Relaxed structures from a DFT study of Cl substituting for Ni at the Σ5 (310)[001] symmetric tilt grain boundary in fluorite NiSi2

They can include metastable forms and reference structures, such as a clean host or a free molecule. Learned potentials proposed many of the starting structures, and made any amorphous part.

A periodic cell (1 Cl, 55 Ni and 112 Si atoms), relaxed in r2SCAN with the first 26 atoms held:
168
Lattice="5.3861 8.5162 0 -5.3861 8.5162 0 0 0 24.5604" pbc="T T T"
Ni -2.555 5.174 0.981
Ni 2.831 5.174 0.981
Si -3.897 9 1.099
Si 1.489 9.001 1.099
Si -1.43 9.138 1.162
Si 3.956 9.138 1.162
Ni 0.074 2.162 1.95
Ni 0.074 10.678 1.95
Ni -0.148 6.167 22.592
Ni -0.148 14.683 22.592
Si -3.992 10.443 22.722
Si 1.394 10.443 22.722
Si -1.388 10.543 22.737
Si 3.998 10.544 22.737
Si -1.474 4.523 23.595
Si -1.474 13.039 23.595
Si 1.407 4.787 23.678
Ni -2.56 8.873 23.684
Ni 2.826 8.874 23.684
Si 1.407 13.303 23.678
Ni -4.142 7.049 24.383
Si -1.248 7.027 24.362
Ni 1.244 7.049 24.383
Si 4.138 7.027 24.362
Si 0.133 2.947 24.469
Si 0.133 11.463 24.469
Si -3.956 6.642 2.027
Si 1.431 6.649 2.017
Si -1.308 6.672 2.127
Si 4.076 6.665 2.138
Si -1.303 3.984 2.623
Si 1.466 3.995 2.622
Si -1.295 12.5 2.622
Si 1.458 12.508 2.629
Ni -2.607 8.312 3.018
Ni 2.765 8.312 3.02
Ni 0.074 5.717 3.605
Ni 0.072 14.23 3.64
Si -3.979 10.006 3.68
Si -1.243 10.013 3.715
Si 1.39 10.001 3.695
Si 4.128 10.017 3.708
Ni -2.61 11.71 4.478
Ni 2.747 11.706 4.489
Si -4.001 7.413 4.562
Si -1.25 7.419 4.615
Si 1.385 7.406 4.57
Si 4.134 7.429 4.616
Si -1.303 4.88 5.26
Si 1.431 4.875 5.253
Si -1.28 13.373 5.307
Si 1.404 13.364 5.308
Ni 0.088 0.617 5.413
Ni 0.079 9.117 5.458
Si -1.286 2.317 6.193
Si 1.436 2.328 6.173
Ni -2.655 6.54 6.223
Ni 2.746 6.541 6.234
Si -1.327 10.802 6.223
Si 1.47 10.8 6.223
Ni 0.057 4.058 6.883
Ni 0.053 12.48 6.985
Si -3.986 8.228 7.088
Si 4.126 8.222 7.084
Si -1.335 8.267 7.105
Si 1.437 8.256 7.119
Si -1.282 5.671 7.863
Si 1.38 5.692 7.881
Si -1.3 14.148 7.886
Si 1.417 14.128 7.87
Ni -2.679 9.936 7.966
Ni 2.868 9.919 7.963
Si 1.336 3.167 8.593
Ni -0.014 7.41 8.741
Si -1.283 11.649 8.74
Si 1.448 11.629 8.661
Ni 0.047 15.794 8.714
Si -1.118 3.106 8.765
Ni -2.574 4.76 9.52
Ni 2.745 4.838 9.557
Si -4.047 8.95 9.596
Si 1.425 9.052 9.592
Si -1.338 9.132 9.832
Si 4.2 9.155 9.843
Ni 0.173 10.842 10.311
Si -3.96 6.446 10.403
Si 1.323 6.514 10.361
Si -1.401 6.586 10.431
Si 4.036 6.558 10.409
Cl 1.446 2.724 11.014
Si 1.48 12.503 11.295
Si -1.482 3.604 11.353
Ni 2.538 8.031 11.416
Ni -2.841 8.142 11.403
Si -1.217 12.268 11.46
Si 1.914 4.692 11.843
Ni 3.907 9.941 12.03
Si 1.374 9.988 12.044
Si -0.307 5.463 12.213
Ni -1.072 9.941 12.174
Si 0 14.163 12.196
Si -4.726 9.527 12.289
Ni 2.529 11.832 13.292
Si 1.395 7.868 13.449
Si -1.483 8.038 13.392
Si 3.897 7.954 13.393
Si -3.856 7.763 13.544
Ni -2.516 12.143 13.528
Ni -0.114 6.329 14.248
Si 3.963 10.377 14.3
Si -3.959 10.493 14.323
Ni -0.018 14.829 14.293
Si 1.259 10.33 14.408
Si -1.382 10.391 14.353
Si -1.461 4.499 14.911
Si 1.34 4.555 15
Si 1.317 12.996 14.965
Si -1.309 13.068 15.146
Ni 2.619 8.702 15.289
Ni -2.734 8.768 15.326
Ni -0.063 2.796 15.898
Si -1.396 7.035 15.998
Si 1.251 7.002 16.004
Si 3.997 7.024 15.995
Si -4.094 7.052 16.03
Ni -0.017 11.272 16.025
Ni -2.755 5.313 16.787
Ni 2.634 5.34 16.857
Si -4.132 9.622 16.879
Si -1.371 9.609 16.907
Si 1.288 9.573 16.933
Si 4.001 9.62 16.851
Si -1.404 3.638 17.593
Si 1.283 3.64 17.603
Si -1.411 12.156 17.638
Ni -0.072 7.88 17.739
Si 1.324 12.152 17.651
Ni -0.08 16.423 17.717
Si -1.439 6.191 18.501
Si 1.294 6.204 18.535
Ni -2.757 10.479 18.55
Si -1.436 14.74 18.539
Si 1.29 14.719 18.496
Ni 2.669 10.468 18.56
Ni -0.07 4.487 19.28
Ni -0.064 13.02 19.291
Si -4.108 8.774 19.389
Si -1.414 8.77 19.4
Si 1.286 8.769 19.402
Si 3.986 8.765 19.412
Si -1.38 2.821 20.211
Si 1.275 2.83 20.202
Ni -2.794 7.085 20.206
Ni 2.595 7.096 20.241
Si -1.394 11.346 20.204
Si 1.285 11.35 20.196
Si -1.436 5.36 20.968
Si 1.255 5.358 21.001
Si -1.436 13.879 20.98
Si 1.261 13.876 21.007
Ni -0.024 1.121 21.066
Ni -0.035 9.649 21.052
Ni -2.771 12.221 21.841
Ni 2.619 12.218 21.841
Si -1.41 7.947 21.879
Si 3.981 7.952 21.893
Si -4.072 7.906 22.088
Si 1.311 7.911 22.095

A periodic cell (56 Ni and 112 Si atoms), relaxed in r2SCAN with the first 26 atoms held:
168
Lattice="5.3861 8.5162 0 -5.3861 8.5162 0 0 0 24.5604" pbc="T T T"
Ni -2.555 5.174 0.981
Ni 2.831 5.174 0.981
Si -3.897 9 1.099
Si 1.489 9.001 1.099
Si -1.43 9.138 1.162
Si 3.956 9.138 1.162
Ni 0.074 2.162 1.95
Ni 0.074 10.678 1.95
Ni -0.148 6.167 22.592
Ni -0.148 14.683 22.592
Si -3.992 10.443 22.722
Si 1.394 10.443 22.722
Si -1.388 10.543 22.737
Si 3.998 10.544 22.737
Si -1.474 4.523 23.595
Si -1.474 13.039 23.595
Si 1.407 4.787 23.678
Ni -2.56 8.873 23.684
Ni 2.826 8.874 23.684
Si 1.407 13.303 23.678
Ni -4.142 7.049 24.383
Si -1.248 7.027 24.362
Ni 1.244 7.049 24.383
Si 4.138 7.027 24.362
Si 0.133 2.947 24.469
Si 0.133 11.463 24.469
Si -3.953 6.645 2.028
Si 1.426 6.642 2.028
Si -1.3 6.663 2.136
Si 4.078 6.666 2.14
Si -1.3 3.985 2.624
Si 1.463 3.993 2.635
Si -1.298 12.501 2.632
Si 1.46 12.509 2.63
Ni -2.603 8.312 3.02
Ni 2.764 8.306 3.031
Ni 0.074 5.708 3.644
Ni 0.077 14.233 3.642
Si -3.982 10.004 3.689
Si -1.244 10.014 3.723
Si 1.394 10.005 3.696
Si 4.131 10.015 3.711
Ni -2.623 11.711 4.499
Ni 2.757 11.713 4.487
Si -3.993 7.416 4.57
Si -1.246 7.43 4.626
Si 1.388 7.402 4.592
Si 4.128 7.417 4.631
Si -1.304 4.875 5.301
Si 1.418 4.86 5.31
Si -1.283 13.378 5.309
Si 1.421 13.38 5.304
Ni 0.085 0.609 5.425
Ni 0.09 9.126 5.468
Si -1.293 2.311 6.192
Si 1.431 2.318 6.209
Ni -2.642 6.556 6.247
Si -1.316 10.809 6.224
Si 1.474 10.815 6.217
Ni 2.738 6.528 6.269
Ni 0.035 4.026 6.959
Ni 0.075 12.504 6.964
Si -3.999 8.227 7.11
Si 4.103 8.235 7.093
Si -1.294 8.256 7.132
Si 1.441 8.259 7.131
Si 1.387 5.648 7.93
Si -1.278 5.689 7.891
Ni -2.652 9.925 7.937
Si -1.326 14.108 7.916
Si 1.397 14.167 7.882
Ni 2.851 9.951 7.963
Si 1.237 3.123 8.692
Si -1.213 11.641 8.699
Si 1.458 11.675 8.663
Ni -0.018 15.792 8.737
Si -1.191 3.124 8.824
Ni 0.053 7.373 8.774
Ni -2.606 4.826 9.537
Ni 2.719 4.714 9.589
Si -4.164 9.004 9.57
Si 1.439 9.056 9.601
Si -1.219 9.101 9.81
Si 4.149 9.159 9.841
Ni -2.923 10.733 10.335
Ni 0.216 10.872 10.307
Si -3.991 6.51 10.433
Si 3.973 6.506 10.436
Si -1.428 6.625 10.438
Si 1.4 6.452 10.467
Si -1.407 3.675 11.344
Si 1.488 12.533 11.312
Ni 2.601 8.122 11.395
Ni -2.86 8.242 11.368
Si -1.311 12.247 11.499
Si 1.609 4.008 11.559
Si 0.933 1.541 12.005
Si 1.375 10.029 12.05
Ni 4.066 10.031 12.015
Ni -1.107 9.989 12.124
Si -0.172 5.531 12.15
Si -0.053 14.144 12.201
Ni 2.571 11.867 13.263
Si 1.442 7.895 13.423
Si -3.927 7.992 13.438
Si -1.487 8.053 13.354
Si 3.923 8.053 13.376
Ni -2.637 12.041 13.463
Ni -0.075 6.351 14.199
Ni -0.012 14.939 14.239
Si -1.372 10.396 14.326
Si 3.977 10.395 14.289
Si -3.987 10.435 14.358
Si 1.304 10.376 14.402
Si -1.44 4.527 14.901
Si 1.325 13.074 14.908
Si 1.329 4.571 14.962
Si -1.36 13.11 15.027
Ni 2.617 8.729 15.286
Ni -2.727 8.757 15.303
Ni -0.053 2.802 15.89
Si -1.387 7.033 15.957
Si 1.256 7.024 15.979
Si 4.001 7.047 15.971
Si -4.087 7.055 16.002
Ni -0.022 11.339 15.958
Ni -2.742 5.322 16.776
Ni 2.634 5.354 16.819
Si 4.003 9.632 16.848
Si -4.116 9.623 16.881
Si -1.368 9.645 16.871
Si 1.28 9.614 16.909
Si -1.401 3.647 17.583
Si 1.292 3.656 17.586
Si -1.409 12.179 17.604
Si 1.319 12.17 17.625
Ni -0.075 7.909 17.705
Ni -0.074 16.432 17.707
Si -1.434 6.212 18.486
Si 1.293 6.222 18.505
Ni -2.744 10.493 18.538
Ni 2.662 10.48 18.55
Si -1.435 14.745 18.513
Si 1.297 14.728 18.477
Ni -0.064 4.504 19.265
Ni -0.063 13.03 19.275
Si -4.103 8.784 19.381
Si -1.411 8.778 19.386
Si 1.284 8.777 19.386
Si 3.985 8.773 19.398
Si -1.382 2.834 20.199
Si 1.28 2.841 20.19
Ni -2.792 7.091 20.2
Ni 2.594 7.099 20.224
Si -1.39 11.355 20.195
Si 1.283 11.358 20.188
Si -1.433 5.366 20.96
Si 1.257 5.362 20.994
Ni -0.034 9.652 21.046
Si -1.435 13.884 20.969
Si 1.261 13.881 20.997
Ni -0.026 1.132 21.056
Ni -2.769 12.223 21.839
Ni 2.619 12.222 21.837
Si -1.409 7.951 21.875
Si 3.98 7.954 21.883
Si -4.071 7.908 22.083
Si 1.312 7.912 22.088

A periodic cell (1 Cl, 55 Ni and 112 Si atoms), relaxed in r2SCAN with the first 26 atoms held:
168
Lattice="5.3861 8.5162 0 -5.3861 8.5162 0 0 0 24.5604" pbc="T T T"
Ni -2.555 5.174 0.981
Ni 2.831 5.174 0.981
Si -3.897 9 1.099
Si 1.489 9.001 1.099
Si -1.43 9.138 1.162
Si 3.956 9.138 1.162
Ni 0.074 2.162 1.95
Ni 0.074 10.678 1.95
Ni -0.148 6.167 22.592
Ni -0.148 14.683 22.592
Si -3.992 10.443 22.722
Si 1.394 10.443 22.722
Si -1.388 10.543 22.737
Si 3.998 10.544 22.737
Si -1.474 4.523 23.595
Si -1.474 13.039 23.595
Si 1.407 4.787 23.678
Ni -2.56 8.873 23.684
Ni 2.826 8.874 23.684
Si 1.407 13.303 23.678
Ni -4.142 7.049 24.383
Si -1.248 7.027 24.362
Ni 1.244 7.049 24.383
Si 4.138 7.027 24.362
Si 0.133 2.947 24.469
Si 0.133 11.463 24.469
Si -3.95 6.645 2.026
Si 1.435 6.645 2.028
Si -1.295 6.659 2.136
Si 4.091 6.659 2.135
Si -1.291 3.987 2.625
Si 1.47 3.994 2.631
Si -1.29 12.505 2.625
Si 1.473 12.509 2.631
Ni -2.604 8.308 3.013
Ni 2.782 8.307 3.02
Ni 0.086 5.711 3.646
Ni 0.089 14.228 3.641
Si -3.969 10.008 3.68
Si -1.245 10.011 3.708
Si 1.414 10.007 3.683
Si 4.145 10.01 3.711
Ni -2.609 11.717 4.486
Ni 2.78 11.716 4.492
Si -3.972 7.404 4.573
Si -1.244 7.424 4.616
Si 1.407 7.405 4.577
Si 4.15 7.423 4.618
Si -1.268 4.867 5.316
Si 1.437 4.862 5.31
Si -1.268 13.382 5.305
Si 1.438 13.382 5.307
Ni 0.112 0.603 5.419
Ni 0.095 9.121 5.419
Si -1.265 2.298 6.186
Si -3.92 10.819 6.193
Si -1.275 10.818 6.188
Si 1.461 10.814 6.188
Ni -2.622 6.548 6.251
Ni 2.766 6.543 6.253
Ni 0.091 4.001 6.987
Ni 0.086 12.518 6.971
Si -3.958 8.25 7.109
Si 1.422 8.244 7.094
Si 4.136 8.243 7.091
Si -1.259 8.252 7.101
Si -1.256 5.67 7.892
Si 1.409 5.674 7.904
Ni -2.578 9.939 7.907
Ni 2.811 9.919 7.889
Si -1.257 14.175 7.896
Si 1.405 14.191 7.894
Si 1.474 11.656 8.637
Si -1.261 3.144 8.678
Si 1.433 3.122 8.677
Si -1.223 11.653 8.69
Ni 0.046 7.363 8.76
Ni 0.047 15.874 8.763
Ni -2.605 4.813 9.528
Ni 2.786 4.792 9.545
Si 1.446 9.033 9.577
Si -3.952 9.065 9.59
Si -1.293 9.115 9.785
Si 4.053 9.063 9.775
Ni 0.097 2.271 10.261
Ni 0.216 10.816 10.252
Si -3.966 6.504 10.445
Si 1.391 6.462 10.448
Si -1.378 6.574 10.447
Si 4.013 6.558 10.447
Si 1.49 3.839 11.21
Si -1.413 3.721 11.34
Si -1.337 12.158 11.294
Si 1.492 12.491 11.265
Ni 2.576 8.123 11.412
Ni -2.795 8.194 11.392
Si 1.345 10.026 12.043
Ni -1.148 9.994 12.092
Ni 4.07 10.002 12.086
Si -0.085 5.499 12.17
Si -4.333 9.966 12.162
Si -0.057 14.067 12.169
Ni 2.559 11.865 13.233
Cl 2.742 5.016 13.405
Si -3.898 7.91 13.431
Si 1.384 7.931 13.429
Si -1.461 8.108 13.388
Si 3.955 8.059 13.368
Ni -0.132 6.358 14.232
Ni 0.046 14.898 14.239
Si 3.937 10.395 14.308
Si -1.481 10.525 14.258
Si 1.333 10.37 14.41
Si -3.888 10.657 14.389
Si -1.495 4.538 14.916
Si 1.357 13.066 14.891
Si 1.137 4.57 15.158
Si -1.267 13.143 15.165
Ni 2.613 8.692 15.286
Ni -2.766 8.797 15.281
Ni -0.132 2.788 15.946
Ni -0.038 11.338 15.92
Si 1.245 7.016 15.99
Si 4.007 7.039 15.96
Si -4.085 7.081 16.005
Si -1.436 7.062 15.968
Ni -2.769 5.332 16.795
Ni 2.627 5.3 16.814
Si -1.376 9.641 16.84
Si -4.157 9.62 16.869
Si 1.262 9.605 16.898
Si 3.969 9.616 16.865
Si 1.258 3.621 17.648
Si -1.444 3.653 17.626
Si -1.408 12.136 17.649
Si 1.286 12.172 17.621
Ni -0.089 7.902 17.697
Ni -0.097 16.416 17.703
Si -1.449 6.207 18.496
Si 1.28 6.214 18.507
Ni -2.757 10.462 18.541
Si -1.447 14.728 18.516
Si 1.277 14.723 18.492
Ni 2.621 10.476 18.554
Ni -0.079 4.506 19.294
Ni -0.074 13.018 19.298
Si -4.119 8.769 19.38
Si -1.419 8.766 19.388
Si 1.265 8.769 19.39
Si 3.966 8.773 19.396
Si -1.404 2.829 20.204
Si 1.272 2.833 20.2
Ni -2.803 7.086 20.206
Ni 2.584 7.092 20.218
Si -1.401 11.338 20.205
Si 1.269 11.352 20.206
Si -1.445 5.366 20.974
Si 1.253 5.359 21.005
Si -1.444 13.882 20.977
Si 1.255 13.873 21.003
Ni -0.037 1.13 21.051
Ni -0.043 9.642 21.053
Ni -2.772 12.219 21.84
Ni 2.614 12.219 21.846
Si -1.417 7.945 21.878
Si 3.973 7.949 21.881
Si -4.077 7.91 22.085
Si 1.307 7.911 22.088

A slab (1 Cl, 55 Ni and 112 Si atoms), relaxed in r2SCAN with the first 26 atoms held:
168
Lattice="5.3861 8.5162 0 -5.3861 8.5162 0 0 0 37.64" pbc="T T F"
Ni -0.23 6.217 18.13
Ni -0.23 14.733 18.13
Si -4.056 10.479 18.212
Si 1.33 10.479 18.212
Si -1.439 10.577 18.234
Si 3.947 10.577 18.234
Si -1.525 4.531 19.101
Si -1.525 13.046 19.101
Si 1.354 4.805 19.171
Ni -2.628 8.946 19.198
Ni 2.758 8.946 19.198
Si 1.354 13.321 19.171
Ni -4.043 7.02 19.839
Si -1.496 6.996 19.829
Ni 1.343 7.019 19.839
Si 3.89 6.996 19.829
Si 0.082 2.97 19.974
Si 0.082 11.487 19.974
Ni -2.606 5.163 21.07
Ni 2.78 5.162 21.07
Si -3.947 8.991 21.174
Si 1.439 8.991 21.174
Si -1.452 9.127 21.224
Si 3.934 9.127 21.224
Ni 0.034 2.175 22.011
Ni 0.034 10.691 22.011
Si 2.556 4.208 6.506
Si 2.554 12.727 6.506
Si 1.259 2.432 7.277
Si 1.261 10.949 7.277
Si -0.975 3.222 7.649
Si -0.972 11.739 7.652
Si 0.852 4.915 8.059
Si 0.852 13.433 8.061
Ni -0.113 0.996 8.221
Ni -0.113 9.513 8.221
Si -4.032 7.879 8.911
Si -1.597 7.872 8.908
Si 1.354 7.88 8.911
Si 3.789 7.872 8.908
Ni -2.832 12.039 9.003
Ni 2.554 12.04 9.004
Ni -0.074 6.22 9.738
Ni -0.074 14.737 9.739
Si -4.156 10.375 9.834
Si -1.477 10.367 9.805
Si 1.23 10.376 9.834
Si 3.909 10.367 9.805
Si -1.466 4.526 10.548
Si -1.466 13.042 10.548
Si 1.226 4.484 10.594
Si 1.226 13 10.595
Ni -2.822 8.77 10.791
Ni 2.563 8.77 10.791
Si -1.448 7.044 11.4
Si 3.938 7.044 11.4
Si -4.187 7.052 11.441
Si 1.199 7.052 11.441
Ni -0.121 2.787 11.504
Ni -0.121 11.304 11.505
Ni -2.818 5.38 12.317
Ni 2.567 5.38 12.316
Si -4.18 9.618 12.386
Si -1.466 9.634 12.374
Si 1.206 9.618 12.386
Si 3.92 9.635 12.374
Si -1.483 3.672 13.128
Si 1.235 3.67 13.149
Si -1.483 12.189 13.128
Si 1.235 12.186 13.149
Ni -0.15 7.904 13.173
Ni -0.151 16.421 13.173
Si -1.508 6.243 14.02
Si 1.222 6.242 14.003
Si 3.878 6.243 14.02
Si 1.222 14.758 14.003
Ni -2.815 10.507 14.057
Ni 2.571 10.507 14.057
Ni -0.132 4.533 14.8
Ni -0.133 13.05 14.799
Si -4.181 8.796 14.866
Si -1.473 8.793 14.881
Si 1.205 8.796 14.866
Si 3.913 8.793 14.881
Si -1.454 2.858 15.702
Si 1.209 2.863 15.707
Ni -2.865 7.133 15.728
Ni 2.521 7.133 15.728
Si -1.454 11.375 15.701
Si 1.209 11.38 15.706
Ni -0.098 1.148 16.544
Si -1.499 5.408 16.482
Si 1.181 5.405 16.519
Ni -0.098 9.664 16.545
Si -1.499 13.925 16.482
Si 1.181 13.921 16.518
Ni -2.83 12.258 17.336
Ni 2.555 12.258 17.336
Si -1.475 7.993 17.391
Si 3.911 7.993 17.391
Si -4.136 7.938 17.601
Si 1.25 7.938 17.601
Si -3.998 6.659 22.084
Si 1.383 6.658 22.082
Si -1.301 6.675 22.174
Si 4.086 6.675 22.181
Si -1.336 3.991 22.707
Si 1.429 3.994 22.709
Si -1.328 12.513 22.713
Si 1.429 12.516 22.706
Ni -2.636 8.303 23.072
Ni 2.737 8.311 23.073
Ni 0.046 5.702 23.699
Si -3.993 10.021 23.732
Ni 0.065 14.228 23.715
Si -1.29 10.016 23.781
Si 1.376 10.018 23.755
Si 4.091 10.028 23.765
Si 1.367 7.4 24.636
Ni -2.651 11.717 24.554
Ni 2.73 11.727 24.557
Si -3.988 7.403 24.655
Si -1.279 7.411 24.68
Si 4.114 7.421 24.663
Ni 0.076 0.628 25.419
Si 1.384 4.85 25.381
Si -1.292 4.858 25.387
Si -1.293 13.366 25.384
Si 1.394 13.377 25.415
Ni 0.049 9.121 25.472
Si -1.294 2.315 26.259
Si 1.414 2.317 26.287
Ni -2.62 6.535 26.337
Ni 2.733 6.515 26.267
Si -1.324 10.822 26.28
Si 1.397 10.832 26.262
Ni 0.048 4.001 27.065
Si -3.97 8.28 27.114
Si 1.421 8.251 27.13
Si 4.065 8.269 27.068
Ni 0.024 12.495 27.077
Si -1.287 8.264 27.186
Si 1.388 5.659 27.944
Ni 2.757 9.942 27.859
Ni -2.642 9.955 27.941
Si -1.269 5.676 28.027
Si -1.321 14.169 27.974
Si 1.353 14.178 27.965
Ni 0.014 15.909 28.605
Si -1.349 3.158 28.833
Ni 0.129 7.401 28.776
Si 1.413 11.628 28.835
Si 1.391 3.165 28.924
Si -1.372 11.706 28.917
Ni -2.704 4.858 29.589
Ni 2.673 4.955 29.665
Si -4.009 9 29.691
Si 1.477 9.084 29.677
Si -1.336 9.027 29.759
Si 3.913 8.898 29.923
Ni -0.054 2.067 30.239
Ni 0.047 10.678 30.288
Si -1.229 15.045 30.434
Si 1.181 14.976 30.446
Si -1.228 6.406 30.465
Si 1.138 6.308 30.656
Ni -2.693 7.943 31.14
Cl 1.445 7.193 32.547

A slab (1 Cl, 55 Ni and 112 Si atoms), relaxed in r2SCAN with the first 26 atoms held:
168
Lattice="5.3861 8.5162 0 -5.3861 8.5162 0 0 0 37.64" pbc="T T F"
Ni -0.23 6.217 18.13
Ni -0.23 14.733 18.13
Si -4.056 10.479 18.212
Si 1.33 10.479 18.212
Si -1.439 10.577 18.234
Si 3.947 10.577 18.234
Si -1.525 4.531 19.101
Si -1.525 13.046 19.101
Si 1.354 4.805 19.171
Ni -2.628 8.946 19.198
Ni 2.758 8.946 19.198
Si 1.354 13.321 19.171
Ni -4.043 7.02 19.839
Si -1.496 6.996 19.829
Ni 1.343 7.019 19.839
Si 3.89 6.996 19.829
Si 0.082 2.97 19.974
Si 0.082 11.487 19.974
Ni -2.606 5.163 21.07
Ni 2.78 5.162 21.07
Si -3.947 8.991 21.174
Si 1.439 8.991 21.174
Si -1.452 9.127 21.224
Si 3.934 9.127 21.224
Ni 0.034 2.175 22.011
Ni 0.034 10.691 22.011
Si 2.553 4.205 6.506
Si 2.553 12.721 6.507
Si 1.258 2.427 7.275
Si 1.258 10.944 7.275
Si -0.975 3.218 7.65
Si -0.975 11.734 7.65
Si 0.849 4.912 8.06
Si 0.85 13.428 8.06
Ni -0.116 0.992 8.22
Ni -0.116 9.508 8.22
Si -4.034 7.876 8.91
Si -1.599 7.868 8.907
Si 1.352 7.876 8.91
Si 3.787 7.868 8.907
Ni -2.834 12.036 9.002
Ni 2.552 12.036 9.002
Ni -0.076 6.217 9.738
Ni -0.076 14.733 9.738
Si -4.158 10.371 9.833
Si -1.478 10.363 9.804
Si 1.228 10.372 9.833
Si 3.908 10.363 9.804
Si -1.468 4.522 10.547
Si -1.468 13.038 10.547
Si 1.224 4.481 10.594
Si 1.224 12.997 10.594
Ni -2.824 8.766 10.79
Ni 2.562 8.766 10.791
Si -4.189 7.049 11.44
Si -1.449 7.041 11.4
Si 1.198 7.049 11.44
Si 3.937 7.041 11.4
Ni -0.122 2.785 11.504
Ni -0.122 11.301 11.504
Ni -2.821 5.377 12.316
Ni 2.566 5.377 12.316
Si -4.181 9.616 12.386
Si -1.468 9.632 12.373
Si 1.205 9.616 12.386
Si 3.918 9.632 12.374
Si -1.485 3.67 13.127
Si 1.233 3.668 13.148
Si -1.484 12.186 13.128
Si 1.233 12.184 13.149
Ni -0.152 7.902 13.173
Ni -0.152 16.418 13.173
Si -1.51 6.241 14.019
Si 1.221 6.24 14.002
Si 3.877 6.241 14.019
Si 1.221 14.756 14.003
Ni -2.816 10.505 14.056
Ni 2.57 10.505 14.057
Ni -0.134 4.532 14.798
Ni -0.134 13.048 14.799
Si -4.183 8.795 14.866
Si -1.474 8.792 14.881
Si 1.203 8.795 14.866
Si 3.912 8.792 14.881
Si -1.456 2.857 15.701
Si 1.208 2.863 15.706
Ni -2.866 7.132 15.727
Ni 2.52 7.131 15.727
Si -1.456 11.373 15.702
Si 1.209 11.379 15.706
Ni -0.099 1.148 16.544
Si -1.499 5.408 16.482
Si 1.18 5.404 16.517
Ni -0.099 9.664 16.544
Si -1.5 13.924 16.483
Si 1.18 13.921 16.518
Ni -2.832 12.258 17.336
Ni 2.555 12.258 17.336
Si -1.476 7.992 17.392
Si 3.91 7.992 17.391
Si -4.137 7.939 17.601
Si 1.25 7.938 17.601
Si -3.998 6.661 22.082
Si 1.389 6.661 22.087
Si -1.293 6.677 22.18
Si 4.089 6.678 22.181
Si -1.325 4.004 22.69
Si 1.43 4 22.704
Si -1.323 12.516 22.709
Si 1.428 12.52 22.679
Ni -2.643 8.304 23.074
Ni 2.748 8.31 23.077
Ni 0.064 5.712 23.721
Si -4 10.016 23.749
Si 1.382 10.017 23.738
Ni 0.068 14.23 23.706
Si -1.293 10.017 23.767
Si 4.105 10.016 23.781
Ni -2.646 11.731 24.539
Ni 2.726 11.746 24.499
Si -3.989 7.405 24.666
Si -1.277 7.418 24.683
Si 1.399 7.405 24.663
Si 4.123 7.422 24.681
Si -1.298 4.859 25.378
Si 1.425 4.876 25.405
Si -1.292 13.392 25.385
Si 1.402 13.388 25.393
Ni 0.076 0.601 25.487
Ni 0.052 9.118 25.453
Si -1.3 2.344 26.195
Si -1.301 10.829 26.24
Si 1.396 10.857 26.215
Si 1.427 2.312 26.262
Ni -2.617 6.547 26.346
Ni 2.788 6.554 26.329
Ni 0.051 3.986 27.033
Ni 0.033 12.529 27.046
Si 1.441 8.296 27.13
Si -3.983 8.259 27.195
Si -1.251 8.261 27.201
Si 4.124 8.259 27.224
Ni 2.762 10.019 27.794
Ni -2.607 9.966 27.906
Si 1.421 5.646 27.96
Si -1.215 5.683 27.997
Si 1.355 14.197 27.962
Si -1.295 14.204 28.126
Si 1.388 3.136 28.813
Si -1.363 3.166 28.82
Ni 0.198 7.403 28.792
Si -1.338 11.694 28.784
Si 1.394 11.658 28.873
Ni 0.086 15.902 28.891
Ni -2.671 4.896 29.594
Ni 2.638 4.802 29.672
Si 1.525 9.114 29.683
Si 3.953 9.12 29.674
Si -3.956 9.157 29.684
Si -1.441 8.888 29.823
Ni 0.003 2.22 30.278
Ni -0.049 10.649 30.267
Si -1.102 6.339 30.448
Ni -3.13 7.245 30.441
Si 0.672 14.209 30.474
Si 1.272 6.296 30.666
Si -1.023 12.613 31.054
Cl 1.661 7.27 32.487
